Relaxed crystal structures

ZrNi2Si2 (I4/mmm), relaxed in r2SCAN+rVV10:
{"group": "I4/mmm", "cell": {"a": 3.742, "c": 9.622}, "sites": [["Zr", "2a", 0, 0, 0], ["Ni", "4d", 0, 0.5, 0.25], ["Si", "4e", 0, 0, 0.3793]]}

NbNi2Si2 (I4/mmm), relaxed in r2SCAN+rVV10:
{"group": "I4/mmm", "cell": {"a": 3.575, "c": 9.918}, "sites": [["Nb", "2a", 0, 0, 0], ["Ni", "4d", 0, 0.5, 0.25], ["Si", "4e", 0, 0, 0.3841]]}

Ni2ZnB2 (Cmmm), relaxed in r2SCAN+rVV10:
{"group": "Cmmm", "cell": {"a": 2.949, "b": 10.934, "c": 2.79}, "sites": [["Zn", "2a", 0, 0, 0], ["Ni", "4j", 0, 0.351, 0.5], ["B", "4i", 0, 0.2058, 0]]}

YNi2B2 (I4/mmm), relaxed in LDA:
{"group": "I4/mmm", "cell": {"a": 3.496, "c": 8.842}, "sites": [["Y", "2a", 0, 0, 0], ["Ni", "4d", 0, 0.5, 0.25], ["B", "4e", 0, 0, 0.3818]]}

YNi2B2 (C2/c), relaxed in r2SCAN+rVV10:
{"group": "C2/c", "cell": {"a": 8.36, "b": 5.259, "c": 6.906, "beta": 128.22}, "sites": [["Y", "4e", 0, 0.1312, 0.25], ["Ni", "8f", 0.3252, 0.1555, 0.2005], ["B", "8f", 0.6056, 0.0762, 0.5262]]}

TaNi2Si2 (I4/mmm), relaxed in r2SCAN+rVV10:
{"group": "I4/mmm", "cell": {"a": 3.564, "c": 9.894}, "sites": [["Ta", "2a", 0, 0, 0], ["Ni", "4d", 0, 0.5, 0.25], ["Si", "4e", 0, 0, 0.3846]]}

Re2TcNi2 (Cmcm), relaxed in r2SCAN+rVV10:
{"group": "Cmcm", "cell": {"a": 13.203, "b": 4.572, "c": 4.238}, "sites": [["Tc", "4c", 0, 0.3396, 0.25], ["Re", "8g", 0.1971, 0.3305, 0.25], ["Ni", "8g", 0.4045, 0.3467, 0.25]]}

WRe2Ni2 (Cmcm), relaxed in r2SCAN+rVV10:
{"group": "Cmcm", "cell": {"a": 13.274, "b": 4.62, "c": 4.274}, "sites": [["W", "4c", 0, 0.3246, 0.25], ["Re", "8g", 0.1982, 0.3319, 0.25], ["Ni", "8g", 0.4024, 0.3437, 0.25]]}

ScNi2B2 (I4/mmm), relaxed in r2SCAN+rVV10:
{"group": "I4/mmm", "cell": {"a": 3.422, "c": 8.575}, "sites": [["Sc", "2a", 0, 0, 0], ["Ni", "4d", 0, 0.5, 0.25], ["B", "4e", 0, 0, 0.3945]]}

VNi2Si2 (Immm), relaxed in r2SCAN:
{"group": "Immm", "cell": {"a": 3.197, "b": 3.703, "c": 10.368}, "sites": [["V", "2a", 0, 0, 0], ["Ni", "4j", 0.5, 0, 0.2319], ["Si", "4i", 0, 0, 0.3888]]}

TiNi2Si2 (I4/mmm), relaxed in r2SCAN+rVV10:
{"group": "I4/mmm", "cell": {"a": 3.575, "c": 9.892}, "sites": [["Ti", "2a", 0, 0, 0], ["Ni", "4d", 0, 0.5, 0.25], ["Si", "4e", 0, 0, 0.386]]}
